Relaxed structures: P-6m2 MoP(0001) on P-3m1 MgCl2(0001)

9 cells of MoP(0001) on 7 of MgCl2(0001), with [11-20] along [5-4-10]; the film is strained by −1.3% and −1.3% in the plane and +0.9% along its normal. The learned potential PET-MAD placed the film on the substrate, for up to three pairs of terminations. DFT then relaxed up to 6 Å on each side of the interface, with the rest of the substrate held and the rest of the film rigid, and the same atoms of each slab alone.

The interface (56 Cl, 28 Mg, 36 Mo and 36 P atoms), relaxed in r2SCAN+rVV10:
156
Lattice="-1.8074 9.3914 0 -7.2295 -6.261 0 0 0 48" pbc="T T F"
Cl -7.233 -2.091 6.99
Cl -3.618 -2.091 6.99
Cl -5.426 1.04 6.99
Cl -1.811 1.04 6.99
Cl -7.233 4.17 6.99
Cl -3.618 4.17 6.99
Cl -1.811 7.301 6.99
Mg -5.429 -3.135 8.368
Mg -7.236 -0.005 8.368
Mg -3.621 -0.005 8.368
Mg -0.006 -0.005 8.368
Mg -5.429 3.126 8.368
Mg -1.814 3.126 8.368
Mg -3.621 6.256 8.368
Cl -7.234 -4.179 9.732
Cl -5.427 -1.048 9.732
Cl -1.812 -1.048 9.732
Cl -7.234 2.082 9.732
Cl -3.62 2.082 9.732
Cl -5.427 5.213 9.732
Cl -1.812 5.213 9.732
Cl -7.229 -2.087 12.826
Cl -3.615 -2.087 12.826
Cl -5.422 1.043 12.826
Cl -1.807 1.044 12.826
Cl -7.229 4.174 12.826
Cl -3.615 4.174 12.826
Cl -1.807 7.304 12.826
Mg -5.422 -3.131 14.192
Mg -7.229 0 14.192
Mg -3.615 0 14.192
Mg 0 0 14.192
Mg -5.422 3.13 14.192
Mg -1.807 3.131 14.192
Mg -3.615 6.261 14.192
Cl -7.229 -4.174 15.558
Cl -5.422 -1.043 15.558
Cl -1.807 -1.044 15.558
Cl -7.229 2.087 15.558
Cl -3.615 2.087 15.558
Cl -5.422 5.217 15.558
Cl -1.807 5.217 15.558
Cl -7.229 -2.087 18.67
Cl -3.615 -2.087 18.67
Cl -5.422 1.043 18.67
Cl -1.807 1.044 18.67
Cl -7.229 4.174 18.67
Cl -3.615 4.174 18.67
Cl -1.807 7.304 18.67
Mg -5.422 -3.131 20.036
Mg -7.229 0 20.036
Mg -3.615 0 20.036
Mg 0 0 20.036
Mg -5.422 3.13 20.036
Mg -1.807 3.131 20.036
Mg -3.615 6.261 20.036
Cl -7.229 -4.174 21.402
Cl -5.422 -1.043 21.402
Cl -1.807 -1.044 21.402
Cl -7.229 2.087 21.402
Cl -3.615 2.087 21.402
Cl -5.422 5.217 21.402
Cl -1.807 5.217 21.402
Cl -7.272 -2.106 24.411
Cl -3.62 -2.103 24.429
Cl -5.444 1.013 24.383
Cl -1.797 1.061 24.41
Cl -3.599 4.127 24.41
Cl -7.214 4.152 24.383
Cl -1.817 7.311 24.383
Mg -5.425 -3.158 25.761
Mg -7.259 -0.008 25.761
Mg -3.632 -0.013 25.761
Mg -9.024 3.131 25.761
Mg -5.423 3.089 25.761
Mg -1.813 3.114 25.81
Mg -3.611 6.253 25.761
Cl -5.508 -1.08 27.137
Cl -1.791 -0.982 27.136
Cl -5.37 5.144 27.135
Cl -7.148 -4.183 27.155
Cl -3.657 1.99 27.156
Cl -7.235 2.071 27.152
Cl -1.863 5.272 27.155
Mo -6.095 -4.189 29.928
Mo -6.559 -1.087 29.928
Mo -1.257 -0.075 29.927
Mo -4.177 1.079 29.927
Mo -7.232 2.068 29.88
Mo -4.839 4.224 29.927
Mo -2.382 6.173 29.929
Mo -3.617 -2.115 29.968
Mo -1.806 3.111 29.969
P -6.01 0.695 31.318
P -6.654 3.809 31.32
P -1.799 7.953 31.32
P -5.421 -2.484 31.368
P -3.039 -0.361 31.365
P -0.635 1.675 31.352
P -3.636 2.809 31.351
P -1.152 4.841 31.353
P -4.196 5.905 31.368
Mo -6.039 -4.212 33.032
Mo -3.618 -2.115 33.041
Mo -6.615 -1.063 33.033
Mo -1.209 -0.044 33.032
Mo -4.223 1.031 33.031
Mo -7.232 2.061 33.019
Mo -1.81 3.102 33.035
Mo -4.835 4.155 33.032
Mo -2.398 6.229 33.032
P -5.427 -2.468 34.62
P -3.018 -0.373 34.619
P -6.027 0.672 34.617
P -0.611 1.704 34.618
P -3.619 2.761 34.618
P -6.635 3.795 34.618
P -1.201 4.837 34.618
P -4.216 5.884 34.621
P -1.806 7.968 34.617
Mo -6.028 -4.205 36.234
Mo -3.619 -2.118 36.234
Mo -6.631 -1.075 36.234
Mo -1.209 -0.031 36.234
Mo -4.221 1.012 36.234
Mo -7.233 2.056 36.234
Mo -1.811 3.099 36.234
Mo -4.823 4.143 36.234
Mo -2.414 6.23 36.234
P -5.426 -2.466 37.846
P -3.017 -0.379 37.846
P -6.029 0.665 37.846
P -0.607 1.708 37.846
P -3.619 2.752 37.846
P -6.631 3.795 37.846
P -1.209 4.839 37.846
P -4.222 5.882 37.846
P -1.812 7.969 37.846
Mo -6.029 -4.207 39.438
Mo -3.619 -2.12 39.438
Mo -6.631 -1.077 39.438
Mo -1.209 -0.033 39.438
Mo -4.221 1.01 39.438
Mo -7.234 2.054 39.438
Mo -1.811 3.097 39.438
Mo -4.824 4.141 39.438
Mo -2.414 6.228 39.438
P -5.425 -2.467 41.054
P -3.015 -0.38 41.054
P -6.027 0.663 41.054
P -0.605 1.707 41.054
P -3.618 2.75 41.054
P -6.63 3.794 41.054
P -1.208 4.837 41.054
P -4.22 5.881 41.054
P -1.81 7.968 41.054

The strained slab of P-6m2 MoP(0001) alone (36 Mo and 36 P atoms), relaxed in r2SCAN+rVV10:
72
Lattice="-1.8074 9.3914 0 -7.2295 -6.261 0 0 0 25.6" pbc="T T F"
Mo -6.024 -4.196 7.253
Mo -3.614 -2.109 7.253
Mo -6.626 -1.065 7.253
Mo -1.204 -0.022 7.253
Mo -4.216 1.022 7.253
Mo -7.228 2.065 7.253
Mo -1.806 3.109 7.253
Mo -4.819 4.152 7.253
Mo -2.409 6.239 7.253
P -5.421 -2.455 8.666
P -3.011 -0.368 8.666
P -6.023 0.675 8.666
P -0.601 1.719 8.666
P -3.613 2.762 8.666
P -6.626 3.806 8.666
P -1.203 4.849 8.666
P -4.216 5.893 8.666
P -1.806 7.98 8.666
Mo -6.025 -4.199 10.352
Mo -3.615 -2.112 10.352
Mo -6.627 -1.069 10.352
Mo -1.205 -0.025 10.352
Mo -4.218 1.018 10.352
Mo -7.23 2.062 10.352
Mo -1.808 3.105 10.352
Mo -4.82 4.149 10.352
Mo -2.41 6.236 10.352
P -5.423 -2.462 11.939
P -3.013 -0.375 11.939
P -6.026 0.668 11.939
P -0.603 1.712 11.939
P -3.616 2.756 11.939
P -6.628 3.799 11.939
P -1.206 4.843 11.939
P -4.218 5.886 11.939
P -1.808 7.973 11.939
Mo -6.026 -4.204 13.555
Mo -3.617 -2.117 13.555
Mo -6.629 -1.073 13.555
Mo -1.207 -0.03 13.555
Mo -4.219 1.014 13.555
Mo -7.231 2.057 13.555
Mo -1.809 3.101 13.555
Mo -4.822 4.144 13.555
Mo -2.412 6.231 13.555
P -5.425 -2.465 15.167
P -3.015 -0.378 15.167
P -6.027 0.666 15.167
P -0.605 1.709 15.167
P -3.617 2.753 15.167
P -6.629 3.796 15.167
P -1.207 4.84 15.167
P -4.22 5.883 15.167
P -1.81 7.97 15.167
Mo -6.027 -4.206 16.759
Mo -3.617 -2.119 16.759
Mo -6.629 -1.076 16.759
Mo -1.207 -0.032 16.759
Mo -4.219 1.011 16.759
Mo -7.232 2.055 16.759
Mo -1.809 3.098 16.759
Mo -4.822 4.142 16.759
Mo -2.412 6.229 16.759
P -5.423 -2.466 18.375
P -3.013 -0.379 18.375
P -6.026 0.665 18.375
P -0.603 1.708 18.375
P -3.616 2.752 18.375
P -6.628 3.795 18.375
P -1.206 4.839 18.375
P -4.218 5.882 18.375
P -1.808 7.969 18.375

The interface (56 Cl, 28 Mg, 36 Mo and 36 P atoms), relaxed in r2SCAN+rVV10:
156
Lattice="-1.8074 9.3914 0 -7.2295 -6.261 0 0 0 48" pbc="T T F"
Cl -7.233 -2.091 6.611
Cl -3.618 -2.091 6.611
Cl -5.426 1.04 6.611
Cl -1.811 1.04 6.611
Cl -7.233 4.17 6.611
Cl -3.618 4.17 6.611
Cl -1.811 7.301 6.611
Mg -5.429 -3.135 7.989
Mg -7.236 -0.005 7.989
Mg -3.621 -0.005 7.989
Mg -0.006 -0.005 7.989
Mg -5.429 3.126 7.989
Mg -1.814 3.126 7.989
Mg -3.621 6.256 7.989
Cl -7.234 -4.179 9.353
Cl -5.427 -1.048 9.353
Cl -1.812 -1.048 9.353
Cl -7.234 2.082 9.353
Cl -3.62 2.082 9.353
Cl -5.427 5.213 9.353
Cl -1.812 5.213 9.353
Cl -7.229 -2.087 12.447
Cl -3.615 -2.087 12.447
Cl -5.422 1.043 12.447
Cl -1.807 1.044 12.447
Cl -7.229 4.174 12.447
Cl -3.615 4.174 12.447
Cl -1.807 7.304 12.447
Mg -5.422 -3.131 13.813
Mg -7.229 0 13.813
Mg -3.615 0 13.813
Mg 0 0 13.813
Mg -5.422 3.13 13.813
Mg -1.807 3.131 13.813
Mg -3.615 6.261 13.813
Cl -7.229 -4.174 15.179
Cl -5.422 -1.043 15.179
Cl -1.807 -1.044 15.179
Cl -7.229 2.087 15.179
Cl -3.615 2.087 15.179
Cl -5.422 5.217 15.179
Cl -1.807 5.217 15.179
Cl -7.229 -2.087 18.291
Cl -3.615 -2.087 18.291
Cl -5.422 1.043 18.291
Cl -1.807 1.044 18.291
Cl -7.229 4.174 18.291
Cl -3.615 4.174 18.291
Cl -1.807 7.304 18.291
Mg -5.422 -3.131 19.657
Mg -7.229 0 19.657
Mg -3.615 0 19.657
Mg 0 0 19.657
Mg -5.422 3.13 19.657
Mg -1.807 3.131 19.657
Mg -3.615 6.261 19.657
Cl -7.229 -4.174 21.023
Cl -5.422 -1.043 21.023
Cl -1.807 -1.044 21.023
Cl -7.229 2.087 21.023
Cl -3.615 2.087 21.023
Cl -5.422 5.217 21.023
Cl -1.807 5.217 21.023
Cl -7.223 -2.095 24.115
Cl -3.602 -2.094 24.116
Cl -5.418 1.041 24.114
Cl -1.8 1.043 24.113
Cl -7.223 4.168 24.114
Cl -3.608 4.173 24.118
Cl -1.807 7.296 24.117
Mg -5.412 -3.14 25.485
Mg -7.227 -0.008 25.483
Mg -3.604 -0.001 25.479
Mg -9.033 3.127 25.486
Mg -5.418 3.128 25.487
Mg -1.799 3.126 25.49
Mg -3.608 6.256 25.498
Cl -5.406 -1.049 26.841
Cl -7.218 -4.182 26.861
Cl -1.798 -1.039 26.861
Cl -7.235 2.076 26.852
Cl -3.615 2.092 26.853
Cl -5.415 5.214 26.866
Cl -1.799 5.202 26.864
P -5.165 -4.026 30.218
P -2.75 -1.942 30.224
P -5.766 -0.891 30.249
P -0.333 0.155 30.213
P -3.34 1.188 30.233
P -6.353 2.247 30.233
P -0.944 3.28 30.219
P -3.946 4.322 30.216
P -1.541 6.423 30.224
Mo -6.969 -4.377 31.833
Mo -4.558 -2.293 31.834
Mo -7.575 -1.247 31.835
Mo -2.141 -0.208 31.832
Mo -5.156 0.842 31.837
Mo -8.168 1.89 31.832
Mo -2.749 2.925 31.834
Mo -5.759 3.976 31.833
Mo -3.35 6.057 31.829
P -5.16 -4.029 33.467
P -2.749 -1.943 33.465
P -5.763 -0.899 33.467
P -0.338 0.146 33.467
P -3.348 1.186 33.467
P -6.362 2.235 33.467
P -0.942 3.275 33.468
P -3.952 4.319 33.466
P -1.544 6.409 33.465
Mo -6.965 -4.374 35.057
Mo -4.555 -2.287 35.056
Mo -7.568 -1.243 35.056
Mo -2.145 -0.201 35.056
Mo -5.157 0.844 35.057
Mo -8.169 1.888 35.056
Mo -2.748 2.93 35.057
Mo -5.759 3.975 35.056
Mo -3.35 6.061 35.055
P -5.158 -4.029 36.674
P -2.749 -1.942 36.674
P -5.761 -0.899 36.674
P -0.339 0.145 36.674
P -3.351 1.188 36.674
P -6.363 2.232 36.674
P -0.941 3.275 36.674
P -3.954 4.319 36.674
P -1.544 6.406 36.674
Mo -6.966 -4.376 38.264
Mo -4.556 -2.289 38.264
Mo -7.568 -1.246 38.264
Mo -2.146 -0.202 38.264
Mo -5.159 0.841 38.264
Mo -8.171 1.885 38.264
Mo -2.749 2.928 38.264
Mo -5.761 3.972 38.264
Mo -3.351 6.058 38.264
P -5.159 -4.026 39.942
P -2.75 -1.939 39.942
P -5.762 -0.895 39.942
P -0.34 0.148 39.942
P -3.352 1.192 39.942
P -6.364 2.235 39.942
P -0.942 3.279 39.942
P -3.954 4.322 39.942
P -1.545 6.409 39.942
Mo -6.966 -4.373 41.383
Mo -4.556 -2.286 41.383
Mo -7.568 -1.243 41.383
Mo -2.146 -0.199 41.383
Mo -5.159 0.844 41.383
Mo -8.171 1.888 41.383
Mo -2.749 2.931 41.383
Mo -5.761 3.975 41.383
Mo -3.351 6.062 41.383

The strained slab of P-6m2 MoP(0001) alone (36 Mo and 36 P atoms), relaxed in r2SCAN+rVV10:
72
Lattice="-1.8074 9.3914 0 -7.2295 -6.261 0 0 0 25.6" pbc="T T F"
P -5.155 -4.018 7.208
P -2.745 -1.931 7.208
P -5.757 -0.887 7.208
P -0.335 0.156 7.208
P -3.347 1.2 7.208
P -6.359 2.243 7.208
P -0.937 3.287 7.208
P -3.95 4.33 7.208
P -1.54 6.417 7.208
Mo -6.965 -4.373 8.825
Mo -4.555 -2.286 8.825
Mo -7.567 -1.243 8.825
Mo -2.145 -0.199 8.825
Mo -5.157 0.844 8.825
Mo -8.17 1.888 8.825
Mo -2.747 2.931 8.825
Mo -5.76 3.975 8.825
Mo -3.35 6.062 8.825
P -5.157 -4.024 10.456
P -2.747 -1.937 10.456
P -5.759 -0.894 10.456
P -0.337 0.15 10.456
P -3.35 1.193 10.456
P -6.362 2.237 10.456
P -0.94 3.28 10.456
P -3.952 4.324 10.456
P -1.542 6.41 10.456
Mo -6.963 -4.37 12.047
Mo -4.554 -2.283 12.047
Mo -7.566 -1.239 12.047
Mo -2.144 -0.196 12.047
Mo -5.156 0.848 12.047
Mo -8.168 1.891 12.047
Mo -2.746 2.935 12.047
Mo -5.758 3.978 12.047
Mo -3.349 6.065 12.047
P -5.157 -4.025 13.665
P -2.747 -1.938 13.665
P -5.76 -0.895 13.665
P -0.338 0.149 13.665
P -3.35 1.192 13.665
P -6.362 2.236 13.665
P -0.94 3.279 13.665
P -3.952 4.323 13.665
P -1.542 6.41 13.665
Mo -6.965 -4.372 15.255
Mo -4.555 -2.285 15.255
Mo -7.567 -1.242 15.255
Mo -2.145 -0.199 15.255
Mo -5.157 0.845 15.255
Mo -8.17 1.888 15.255
Mo -2.747 2.932 15.255
Mo -5.76 3.976 15.255
Mo -3.35 6.062 15.255
P -5.158 -4.022 16.932
P -2.748 -1.935 16.932
P -5.76 -0.891 16.932
P -0.338 0.152 16.932
P -3.351 1.195 16.932
P -6.363 2.239 16.932
P -0.941 3.282 16.932
P -3.953 4.326 16.932
P -1.543 6.413 16.932
Mo -6.965 -4.369 18.374
Mo -4.555 -2.282 18.374
Mo -7.567 -1.239 18.374
Mo -2.145 -0.195 18.374
Mo -5.157 0.848 18.374
Mo -8.169 1.892 18.374
Mo -2.747 2.935 18.374
Mo -5.76 3.979 18.374
Mo -3.35 6.066 18.374
